Relaxed structures from a DFT study of these cases:
- C on O's site with added F near the interface of amorphous Al2O3 on amorphous InGaZnO4
- C on O's site near the interface of amorphous Al2O3 on amorphous InGaZnO4

They can include metastable forms and reference structures, such as a clean host or a free molecule. Learned potentials proposed many of the starting structures, and made any amorphous part.

A periodic cell (Al52CGa20In20O157Zn20, charge +3, net moment 1 μB), relaxed in HSE06:
270
Lattice="11 0 0 0 11 0 0 0 25.6374" pbc="T T T"
O 7.576 9.483 0.243
O 0.252 9.921 0.247
Ga 8.306 3.76 0.285
In 2.607 3.974 0.483
Zn 6.907 0.249 0.635
Zn 3.533 0.554 0.648
O 5.676 7.214 0.599
Ga 5.702 5.339 1.038
In 9.406 9.08 1.047
O 8.993 5.331 1.059
In 10.96 6.145 1.12
In 3.579 7.535 1.067
O 1.397 7.721 1.123
O 5.858 3.26 1.158
O 3.853 5.408 1.326
O 3.089 2.222 1.633
O 9.1 2.683 1.592
Zn 0.007 2.912 1.601
O 3.333 9.85 1.617
O 0.423 0.981 1.735
Zn 1.457 9.648 1.819
O 0.924 4.503 2.189
O 5.833 0.305 2.346
Ga 5.789 2.135 2.535
O 9.656 7.545 2.529
O 8.818 10.572 2.507
O 6.403 5.621 2.835
Zn 8.46 5.811 2.892
Ga 10.384 0.319 3.064
O 4.314 7.744 3.077
Ga 2.853 2.034 3.422
Zn 8.844 2.887 3.473
O 0.408 9.743 3.498
In 4.289 9.921 3.472
O 7.144 2.12 3.793
O 1.07 6.751 3.756
O 4.601 2.718 3.868
Zn 4.977 4.733 3.897
Ga 1.354 4.907 3.957
Ga 10.737 7.998 3.958
In 7.385 10.946 4.088
O 2.954 0.402 4.222
O 9.335 4.558 4.241
Zn 2.892 7.158 4.249
In 6.054 7.375 4.25
O 1.678 3.039 4.37
O 10.117 1.458 4.491
O 6.025 9.437 4.474
O 3.221 5.223 4.583
O 7.913 6.935 5.019
Zn 1.614 10.19 4.996
O 2.982 8.858 5.151
Ga 5.756 2.472 5.427
O 6.171 4.282 5.487
Zn 0.12 2.967 5.616
O 8.655 10.088 5.581
O 10.631 8.166 5.768
O 6.659 0.984 5.913
O 0.846 4.907 5.889
In 8.28 5.029 5.914
O 5.134 6.884 6.115
In 2.784 4.024 6.317
In 9.796 0.533 6.456
O 4.193 2.361 6.595
In 8.646 8.227 6.579
Zn 0.285 6.553 6.68
O 0.871 10.754 6.729
In 3.905 8.293 6.907
Zn 2.754 0.919 7.023
O 9.775 2.59 7.05
O 1.535 2.526 7.153
Zn 5.71 5.379 7.234
O 4.315 10.367 7.331
O 9.39 6.316 7.362
In 6.458 10.775 7.502
O 1.749 7.67 7.608
O 7.448 4.393 7.739
O 7.099 8.837 7.93
Ga 0.857 9.29 7.869
O 4.018 4.555 7.982
O 8.463 0.425 8.138
In 8.076 2.53 8.473
Ga 4.428 2.57 8.507
O 6.09 1.733 8.67
In 0.225 3.015 8.719
O 10.19 9.112 8.669
O 3.312 1.084 9.05
Zn 8.548 5.502 8.977
O 4.197 8.269 9.007
Ga 3.931 10.191 9.192
O 5.946 6.029 9.311
O 2.013 9.735 9.346
O 10.946 1.168 9.639
O 9.419 3.789 9.627
Zn 2.275 7.618 9.572
Ga 4.383 5.199 9.746
In 6.262 8.049 9.675
O 1.616 3.946 9.936
In 9.385 10.912 9.95
Zn 1.649 0.488 10.079
Ga 10.064 7.974 10.147
O 4.38 3.388 10.24
O 8.434 7.077 10.192
O 5.548 10.215 10.217
O 0.551 6.979 10.428
Zn 6.183 1.145 10.554
O 8.103 1.478 10.61
O 3.321 6.359 10.74
Ga 2.773 3.002 11.116
O 9.808 9.417 11.347
In 1.055 5.297 11.539
In 9.243 2.856 11.641
O 2.13 1.39 11.687
Zn 8.029 6.442 11.992
Ga 4.114 7.481 11.991
O 5.949 7.76 12.008
O 3.39 9.233 11.982
O 5.233 1.27 12.199
O 5.727 4.724 12.171
O 10.981 3.637 12.274
Zn 4.935 10.391 12.312
O 2.659 4.233 12.443
O 8.349 4.653 12.432
O 10.07 1.164 12.904
Ga 0.927 1.306 13.078
C 5.318 4.149 13.115
Ga 9.832 9.073 13.176
O 8.36 7.878 13.269
Ga 2.193 9.188 13.384
O 0.552 8.282 13.471
Ga 5.858 2.184 13.608
O 0.585 5.638 13.639
O 3.408 7.044 13.583
Zn 3.562 5.048 13.83
Ga 6.639 8.344 13.751
O 7.649 2.469 13.888
O 6.145 10.11 13.939
Al 0.192 3.99 14.045
O 1.541 10.809 13.968
Al 8.135 4.177 14.086
O 1.136 2.56 14.355
Al 0.605 6.975 14.71
O 9.558 10 14.704
In 9.29 1.123 14.872
O 9.626 3.791 14.881
O 7.454 5.551 14.982
O 3.093 9.173 15.046
O 5.752 7.586 15.249
O 5.272 1.523 15.257
Al 3.642 7.497 15.424
Al 6.112 10.945 15.538
O 4.125 5.718 15.617
O 10.177 7.23 15.677
Al 2.016 10.447 15.726
O 3.107 3.48 15.836
O 1.962 6.754 15.765
Al 5.857 5.746 15.888
O 7.726 0.366 16.13
Al 1.45 2.529 16.122
O 0.722 4.278 16.18
Al 8.583 6.53 16.153
Al 9.875 8.986 16.168
O 2.343 1.036 16.322
Al 2.413 5.074 16.291
Al 4.595 2.756 16.432
O 8.188 8.309 16.359
O 0.545 9.64 16.386
O 10.603 1.88 16.473
O 5.853 4.055 16.626
Al 9.921 3.587 16.72
O 5.506 9.786 16.721
Al 6.528 8.289 16.926
O 8.147 2.745 17.23
O 8.93 5.099 17.157
O 6.748 6.424 17.319
O 3.962 7.699 17.341
Al 7.337 4.228 17.606
O 2.763 10.162 17.65
Al 7.877 1.1 17.754
O 4.338 1.962 17.946
Al 4.24 9.344 17.887
O 2.541 5.238 18.011
O 1.572 2.594 18.084
Al 1.027 9.577 18.102
Al 2.664 1.069 18.178
Al 2.777 6.913 18.445
O 10.332 3.5 18.535
O 10.189 9.08 18.484
O 6.48 0.502 18.644
Al 10.897 1.771 18.645
O 1.393 7.951 18.608
O 9.339 0.755 18.682
Al 1.145 4.301 18.727
O 6.707 8.509 18.695
O 0.905 0.208 18.817
O 0.096 5.742 18.873
Al 7.203 6.793 19.138
Al 9.446 5.049 19.237
O 7.465 4.732 19.292
O 8.938 6.841 19.284
Al 10.702 7.426 19.273
Al 5.141 1.497 19.5
Al 9.486 10.272 19.63
O 4.56 9.351 19.656
Al 6.383 9.964 19.83
O 3.381 0.862 19.88
O 3.485 6.757 20.037
O 5.964 6.385 20.335
O 0.456 1.915 20.435
O 1.852 4.263 20.41
O 6.008 2.805 20.451
O 8.011 10.155 20.497
Al 0.97 0.2 20.717
Al 6.155 4.622 20.797
Al 4.874 7.758 20.805
O 2.05 9.764 20.83
O 5.604 0.356 20.901
O 9.764 4.732 20.952
O 0.107 7.47 20.998
Al 3.748 10.436 20.977
Al 2.952 5.476 21.122
O 10.45 10.358 21.057
Al 1.275 2.987 21.509
O 6.232 8.784 21.456
O 4.385 4.558 21.644
Al 6.624 1.675 21.819
Al 0.062 5.788 21.831
Al 1.656 8.188 21.778
O 3.623 8.344 22.012
Al 7.612 9.633 22.142
O 8.275 2.364 22.248
O 1.829 6.315 22.19
O 7.19 4.867 22.298
Al 8.878 4.215 22.407
O 0.987 0.487 22.517
O 2.677 2.462 22.517
O 0.415 3.985 22.643
O 3.865 10.966 22.756
Al 4.146 3.349 22.913
Al 10.604 10.251 22.862
O 7.026 0.126 23.012
O 9.075 9.088 22.988
O 5.607 2.373 23.125
O 9.786 5.948 23.098
Al 2.454 0.855 23.305
O 0.769 8.88 23.272
O 5.046 6.519 23.508
Al 4.154 7.98 23.636
Al 6.576 5.796 23.687
Al 5.363 10.893 23.716
Al 9.286 7.474 23.761
Al 8.699 1.725 23.862
O 9.996 0.538 24.174
O 9.314 3.55 24.208
O 7.585 7.192 24.183
O 5.378 9.185 24.237
Al 0.1 3.93 24.337
O 4.076 3.501 24.674
O 2.841 8.087 24.774
O 2.126 0.518 24.956
Al 5.723 2.672 25.013
Al 1.048 8.418 25.007
O 6.688 4.645 25.08
O 5.197 0.838 25.229
O 7.503 1.978 25.173
O 1.018 5.127 25.219
O 10.278 7.673 25.224
Al 6.56 8.254 25.174
O 0.582 2.569 25.332
Al 0.427 0.748 25.491

A periodic cell (Al52CGa20In20O157Zn20, charge +2), relaxed in HSE06:
270
Lattice="11 0 0 0 11 0 0 0 25.6374" pbc="T T T"
O 7.575 9.47 0.233
O 0.256 9.913 0.236
Ga 8.298 3.752 0.297
In 2.592 3.959 0.485
O 5.689 7.199 0.617
Zn 6.914 0.235 0.657
Zn 3.537 0.554 0.657
In 9.405 9.078 1.045
Ga 5.691 5.321 1.05
O 8.99 5.322 1.069
In 10.957 6.139 1.128
In 3.578 7.525 1.052
O 1.395 7.715 1.112
O 5.86 3.237 1.176
O 3.841 5.401 1.298
O 3.082 2.218 1.641
O 9.077 2.677 1.609
Zn 10.985 2.899 1.605
O 3.336 9.838 1.601
O 0.402 0.97 1.728
Zn 1.46 9.646 1.81
O 0.919 4.481 2.184
O 5.834 0.299 2.352
O 9.66 7.538 2.518
O 8.803 10.573 2.491
Ga 5.806 2.122 2.566
O 6.394 5.586 2.844
Zn 8.46 5.802 2.909
Ga 10.369 0.305 3.069
O 4.304 7.724 3.056
Ga 2.86 2.024 3.43
Zn 8.845 2.865 3.5
O 0.409 9.737 3.482
In 4.277 9.897 3.468
O 1.072 6.73 3.726
O 7.148 2.086 3.846
O 4.61 2.686 3.897
Zn 5.002 4.695 3.944
Ga 10.751 7.99 3.941
Ga 1.353 4.888 3.952
In 7.375 10.919 4.121
O 2.942 0.381 4.197
O 9.338 4.546 4.245
Zn 2.897 7.131 4.241
In 6.043 7.349 4.232
O 1.679 3.022 4.381
O 6.024 9.401 4.435
O 10.123 1.466 4.483
O 3.224 5.196 4.559
O 7.91 6.907 4.992
Zn 1.606 10.185 5.001
O 2.966 8.839 5.121
Ga 5.764 2.423 5.479
O 6.186 4.242 5.523
O 8.73 10.079 5.51
Zn 0.132 2.964 5.645
O 10.641 8.154 5.743
O 0.859 4.908 5.882
In 8.298 5.018 5.929
O 6.618 0.903 5.973
O 5.089 6.869 6.076
In 2.793 4.015 6.308
In 9.775 0.549 6.454
In 8.649 8.23 6.535
O 4.196 2.364 6.624
Zn 0.308 6.563 6.673
O 0.849 10.769 6.715
In 3.9 8.308 6.893
Zn 2.772 0.916 7.041
O 9.783 2.601 7.062
O 1.545 2.531 7.179
Zn 5.718 5.403 7.239
O 9.422 6.325 7.339
O 4.218 10.387 7.282
O 1.743 7.7 7.603
In 6.422 10.79 7.67
O 7.48 4.432 7.765
O 7.105 8.792 7.851
Ga 0.854 9.324 7.871
O 3.991 4.575 7.957
O 8.475 0.437 8.143
Ga 4.433 2.603 8.546
In 8.099 2.562 8.511
O 6.113 1.837 8.721
O 10.191 9.13 8.67
In 0.278 3.049 8.763
Zn 8.623 5.524 8.965
O 4.173 8.313 9.01
O 3.334 1.102 9.08
O 5.863 6.098 9.208
Ga 3.921 10.218 9.167
O 1.988 9.773 9.348
O 9.475 3.82 9.633
Zn 2.25 7.664 9.57
In 6.267 8.081 9.646
O 10.976 1.213 9.705
Ga 4.311 5.256 9.698
O 5.728 10.302 9.826
In 9.409 10.941 9.948
O 1.649 4.015 9.989
Zn 1.688 0.516 10.136
Ga 10.085 7.998 10.149
O 4.358 3.458 10.247
O 8.482 7.05 10.218
O 0.566 7.008 10.467
Zn 6.215 1.138 10.619
O 8.145 1.517 10.602
O 3.295 6.419 10.74
Ga 2.788 3.069 11.192
O 9.79 9.439 11.339
In 9.345 2.853 11.636
In 1.163 5.37 11.643
O 2.173 1.433 11.73
O 6.005 4.947 11.677
O 5.887 7.916 11.947
O 3.411 9.41 11.928
Zn 8.318 6.39 12.039
Ga 4.069 7.593 11.973
O 5.305 1.282 12.262
O 0.086 3.624 12.289
O 2.786 4.316 12.522
O 8.42 4.591 12.477
C 5.455 5.282 12.608
Zn 4.785 10.537 12.645
O 10.079 1.169 12.911
Ga 0.941 1.288 13.097
Ga 9.827 9.105 13.166
O 8.361 7.875 13.254
Ga 2.237 9.114 13.404
O 3.164 7.348 13.504
O 0.508 8.311 13.482
O 0.448 5.657 13.643
Ga 5.662 2.372 13.729
Ga 6.621 8.33 13.7
O 7.537 2.44 13.942
Zn 3.97 4.103 13.982
O 6.162 10.082 14.007
O 1.558 10.776 13.955
Al 0.195 3.981 14.084
Al 8.09 4.103 14.111
O 1.159 2.542 14.369
Al 0.584 6.994 14.702
O 9.517 10.024 14.686
In 9.218 1.156 14.854
O 9.602 3.698 14.883
O 7.451 5.517 14.982
O 3.132 9.224 15.12
O 5.734 7.557 15.206
Al 3.612 7.479 15.327
O 5.258 1.415 15.388
O 4.098 5.678 15.405
Al 6.147 10.912 15.596
O 10.16 7.24 15.682
Al 1.991 10.444 15.719
Al 5.813 5.721 15.83
O 1.946 6.771 15.753
O 3.121 3.437 15.855
Al 1.425 2.508 16.141
O 0.727 4.273 16.105
Al 8.569 6.523 16.139
Al 9.839 8.998 16.129
O 7.764 0.333 16.187
Al 2.433 5.083 16.189
O 2.312 1.017 16.352
O 8.164 8.298 16.353
O 0.509 9.647 16.39
O 10.592 1.87 16.501
Al 4.615 2.701 16.473
Al 9.883 3.559 16.723
O 5.8 4.067 16.677
O 5.519 9.745 16.759
Al 6.505 8.244 16.925
O 8.931 5.096 17.149
O 8.117 2.758 17.241
O 6.732 6.392 17.297
O 3.969 7.647 17.307
Al 7.312 4.26 17.597
O 2.743 10.149 17.694
Al 7.871 1.11 17.781
O 2.531 5.22 17.933
Al 4.209 9.302 17.856
O 4.298 1.964 18.004
O 1.56 2.592 18.087
Al 1.005 9.569 18.105
Al 2.644 1.047 18.2
Al 2.76 6.887 18.397
O 10.328 3.503 18.527
O 10.188 9.08 18.528
Al 10.888 1.771 18.645
O 1.383 7.936 18.592
O 6.467 0.504 18.658
O 9.325 0.775 18.722
Al 1.161 4.3 18.706
O 6.707 8.47 18.703
O 0.886 0.204 18.829
O 0.108 5.732 18.89
Al 7.201 6.766 19.136
Al 9.452 5.037 19.231
O 7.461 4.729 19.294
O 8.939 6.821 19.278
Al 10.697 7.421 19.271
Al 5.119 1.482 19.524
O 4.551 9.331 19.639
Al 9.481 10.28 19.647
Al 6.373 9.945 19.812
O 3.345 0.845 19.92
O 3.476 6.734 19.996
O 5.956 6.366 20.335
O 0.454 1.914 20.442
O 1.871 4.249 20.39
O 5.999 2.789 20.469
O 7.997 10.142 20.495
Al 0.97 0.198 20.723
Al 6.149 4.607 20.799
Al 4.865 7.748 20.764
O 2.033 9.741 20.838
O 5.586 0.333 20.907
O 9.755 4.716 20.953
O 0.09 7.462 21.001
Al 3.736 10.405 20.98
Al 2.954 5.471 21.104
O 10.438 10.372 21.076
Al 1.288 2.986 21.5
O 6.218 8.765 21.451
O 4.381 4.555 21.652
Al 6.615 1.654 21.828
Al 0.054 5.778 21.823
Al 1.641 8.174 21.773
O 3.623 8.314 21.994
Al 7.598 9.616 22.136
O 1.825 6.304 22.171
O 8.268 2.35 22.254
O 7.183 4.855 22.304
Al 8.868 4.202 22.406
O 0.992 0.474 22.527
O 2.681 2.455 22.519
O 0.426 3.982 22.638
O 3.858 10.938 22.767
Al 4.147 3.344 22.922
Al 10.599 10.244 22.868
O 7.013 0.108 23.01
O 9.062 9.077 22.987
O 5.604 2.362 23.134
O 9.785 5.936 23.098
Al 2.458 0.849 23.308
O 0.757 8.864 23.27
O 5.035 6.492 23.544
Al 4.152 7.96 23.623
Al 6.57 5.777 23.698
Al 5.357 10.869 23.724
Al 9.282 7.464 23.76
Al 8.698 1.721 23.868
O 9.993 0.532 24.178
O 9.31 3.544 24.207
O 7.582 7.173 24.184
O 5.376 9.159 24.235
Al 0.096 3.93 24.331
O 4.072 3.48 24.685
O 2.836 8.077 24.758
O 2.129 0.527 24.963
Al 5.72 2.651 25.025
Al 1.043 8.406 25.003
O 6.684 4.626 25.092
O 5.199 0.818 25.234
O 7.502 1.965 25.178
O 1.01 5.125 25.217
O 10.271 7.665 25.224
Al 6.559 8.234 25.177
O 0.572 2.569 25.333
Al 0.426 0.744 25.491

A periodic cell (Al52CGa20In20O157Zn20, charge +2), relaxed in HSE06:
270
Lattice="11 0 0 0 11 0 0 0 25.6374" pbc="T T T"
O 7.571 9.467 0.231
O 0.251 9.909 0.238
Ga 8.296 3.753 0.301
In 2.589 3.956 0.491
O 5.687 7.199 0.628
Zn 6.915 0.233 0.654
Zn 3.537 0.548 0.661
In 9.401 9.073 1.042
Ga 5.689 5.318 1.054
O 8.989 5.32 1.078
In 10.955 6.135 1.132
In 3.575 7.521 1.053
O 1.391 7.711 1.116
O 5.856 3.231 1.178
O 3.839 5.398 1.305
O 3.081 2.212 1.643
O 9.08 2.673 1.607
Zn 10.988 2.896 1.607
O 3.335 9.831 1.605
O 0.402 0.967 1.73
Zn 1.458 9.642 1.81
O 0.924 4.478 2.183
O 5.833 0.291 2.353
O 9.66 7.538 2.517
O 8.801 10.568 2.488
Ga 5.805 2.116 2.566
O 6.389 5.578 2.847
Zn 8.458 5.804 2.917
Ga 10.368 0.298 3.067
O 4.3 7.715 3.062
Ga 2.858 2.019 3.432
Zn 8.844 2.86 3.497
O 0.41 9.732 3.484
In 4.277 9.89 3.47
O 1.063 6.718 3.729
O 7.149 2.08 3.842
O 4.608 2.68 3.896
Zn 4.994 4.688 3.944
Ga 10.748 7.986 3.941
Ga 1.354 4.878 3.958
In 7.37 10.91 4.114
O 2.945 0.377 4.202
O 9.345 4.536 4.245
Zn 2.885 7.125 4.232
In 6.036 7.335 4.239
O 1.673 3.018 4.371
O 6.021 9.388 4.439
O 10.123 1.456 4.484
O 3.224 5.195 4.58
O 7.914 6.896 4.971
Zn 1.608 10.183 5.003
O 2.963 8.83 5.118
Ga 5.757 2.421 5.476
O 6.185 4.236 5.516
O 8.722 10.071 5.504
Zn 0.137 2.95 5.632
O 10.636 8.144 5.744
O 0.861 4.901 5.894
In 8.291 5.009 5.92
O 6.596 0.89 5.958
O 5.11 6.855 6.104
In 2.795 4.033 6.345
In 9.778 0.534 6.449
In 8.643 8.217 6.523
O 4.196 2.382 6.632
Zn 0.295 6.553 6.68
O 0.843 10.757 6.713
In 3.895 8.294 6.886
Zn 2.78 0.921 7.042
O 9.772 2.599 7.048
O 1.545 2.522 7.165
Zn 5.719 5.385 7.264
O 9.405 6.313 7.336
O 4.206 10.382 7.277
O 1.739 7.687 7.599
In 6.418 10.767 7.646
O 7.461 4.428 7.755
O 7.098 8.771 7.834
Ga 0.854 9.312 7.869
O 4.014 4.581 8.009
O 8.463 0.43 8.126
In 8.086 2.554 8.492
Ga 4.443 2.609 8.554
O 6.112 1.825 8.705
In 0.237 3.034 8.728
O 10.191 9.129 8.669
Zn 8.582 5.531 8.968
O 4.19 8.285 8.989
O 3.341 1.105 9.085
Ga 3.922 10.198 9.159
O 5.942 6.048 9.336
O 2.002 9.756 9.339
O 10.981 1.185 9.644
O 9.439 3.818 9.624
Zn 2.26 7.637 9.561
In 6.277 8.072 9.645
Ga 4.37 5.242 9.783
O 5.734 10.276 9.8
O 1.591 4.024 9.936
In 9.409 10.936 9.929
Zn 1.684 0.497 10.117
O 8.464 7.077 10.203
Ga 10.076 8.005 10.155
O 4.379 3.439 10.281
O 0.554 7.009 10.452
Zn 6.222 1.106 10.581
O 8.145 1.503 10.588
O 3.294 6.417 10.737
Ga 2.734 3.076 11.094
O 9.801 9.454 11.339
In 9.258 2.893 11.631
In 1.091 5.368 11.625
O 2.115 1.457 11.701
O 3.41 9.377 11.911
Zn 8.157 6.409 12.003
Ga 4.081 7.552 11.987
O 5.898 7.928 11.966
O 5.334 1.176 12.222
O 10.977 3.672 12.307
O 2.702 4.302 12.445
O 8.198 4.594 12.412
O 5.309 5.255 12.389
Zn 4.84 10.433 12.611
O 10.05 1.216 12.929
Ga 0.902 1.289 13.082
O 8.37 7.876 13.233
Ga 9.826 9.101 13.166
Ga 2.249 9.114 13.4
C 5.498 4.914 13.464
O 3.184 7.351 13.528
O 0.514 8.328 13.479
O 0.43 5.681 13.648
Ga 5.579 2.282 13.686
Ga 6.651 8.34 13.72
O 7.435 2.492 13.949
Zn 3.383 3.392 13.936
O 1.55 10.794 13.938
O 6.192 10.086 14.025
Al 0.176 4.01 14.103
Al 8.051 4.139 14.096
O 1.286 2.603 14.304
Al 0.572 7.018 14.707
O 9.495 10.038 14.676
In 9.166 1.173 14.843
O 9.57 3.677 14.848
O 7.572 5.575 15.012
O 3.118 9.243 15.122
O 5.75 7.546 15.183
O 5.244 1.391 15.41
Al 3.588 7.489 15.364
O 4.062 5.737 15.53
Al 6.15 10.901 15.618
Al 5.812 5.682 15.669
O 10.161 7.287 15.698
Al 1.972 10.462 15.707
O 1.91 6.808 15.778
O 3.109 3.431 15.909
O 0.721 4.279 16.048
Al 9.817 9.032 16.139
O 7.762 0.358 16.202
Al 1.39 2.519 16.157
Al 2.457 5.121 16.184
Al 8.594 6.552 16.174
O 2.29 1.034 16.341
O 10.587 1.891 16.435
O 8.146 8.316 16.378
O 0.49 9.687 16.393
Al 4.639 2.704 16.479
O 5.838 4.041 16.551
Al 9.848 3.555 16.718
O 5.517 9.731 16.763
Al 6.471 8.2 16.92
O 8.111 2.798 17.244
O 8.966 5.116 17.173
O 6.723 6.348 17.28
O 3.946 7.688 17.327
Al 7.294 4.333 17.549
O 2.736 10.181 17.702
Al 7.864 1.148 17.792
O 2.498 5.232 17.934
Al 4.201 9.328 17.867
O 4.297 1.99 18.013
O 1.542 2.598 18.089
Al 0.995 9.588 18.103
Al 2.64 1.062 18.198
Al 2.741 6.903 18.393
O 10.331 3.506 18.519
O 10.174 9.1 18.525
O 1.366 7.956 18.598
O 6.461 0.517 18.655
O 9.322 0.805 18.727
Al 10.889 1.788 18.694
Al 1.151 4.313 18.719
O 6.668 8.448 18.702
O 0.874 0.216 18.844
O 0.101 5.743 18.916
Al 7.181 6.752 19.133
Al 9.437 5.046 19.216
O 7.438 4.737 19.276
O 8.922 6.832 19.271
Al 10.681 7.437 19.274
Al 5.117 1.495 19.53
O 4.539 9.35 19.648
Al 9.476 10.299 19.646
Al 6.364 9.941 19.806
O 3.339 0.866 19.921
O 3.466 6.74 19.99
O 5.945 6.366 20.348
O 1.873 4.245 20.394
O 0.449 1.922 20.465
O 5.997 2.795 20.477
O 7.989 10.142 20.484
Al 0.967 0.2 20.736
Al 6.143 4.611 20.802
Al 4.854 7.754 20.759
O 2.036 9.751 20.849
O 5.581 0.341 20.906
O 9.739 4.719 20.942
O 0.074 7.481 21.004
Al 3.736 10.429 20.979
Al 2.949 5.478 21.101
O 10.427 10.385 21.08
O 6.208 8.771 21.449
Al 1.29 2.995 21.514
O 4.372 4.559 21.656
Al 6.61 1.657 21.835
Al 0.036 5.788 21.81
Al 1.636 8.177 21.774
O 3.614 8.295 22
Al 7.592 9.617 22.129
O 1.807 6.303 22.16
O 8.266 2.349 22.258
O 7.177 4.853 22.307
Al 8.866 4.204 22.405
O 0.988 0.474 22.538
O 2.676 2.459 22.534
O 0.408 3.986 22.637
O 3.856 10.94 22.768
Al 4.144 3.351 22.929
Al 10.591 10.244 22.873
O 7.005 0.106 23.008
O 9.055 9.079 22.986
O 5.601 2.369 23.14
O 9.772 5.938 23.089
Al 2.455 0.848 23.317
O 0.752 8.865 23.273
O 5.029 6.481 23.569
Al 4.146 7.95 23.627
Al 6.568 5.772 23.703
Al 5.354 10.861 23.727
Al 9.275 7.465 23.757
Al 8.699 1.726 23.873
O 9.988 0.531 24.184
O 9.306 3.546 24.212
O 7.578 7.171 24.186
O 5.368 9.153 24.238
Al 0.092 3.929 24.333
O 4.07 3.481 24.692
O 2.83 8.072 24.761
O 2.128 0.521 24.97
Al 5.717 2.647 25.029
Al 1.038 8.402 25.004
O 6.685 4.624 25.099
O 5.197 0.814 25.235
O 7.5 1.961 25.18
O 1.008 5.124 25.218
O 10.267 7.661 25.221
Al 6.553 8.23 25.18
O 0.571 2.566 25.332
Al 0.423 0.741 25.494
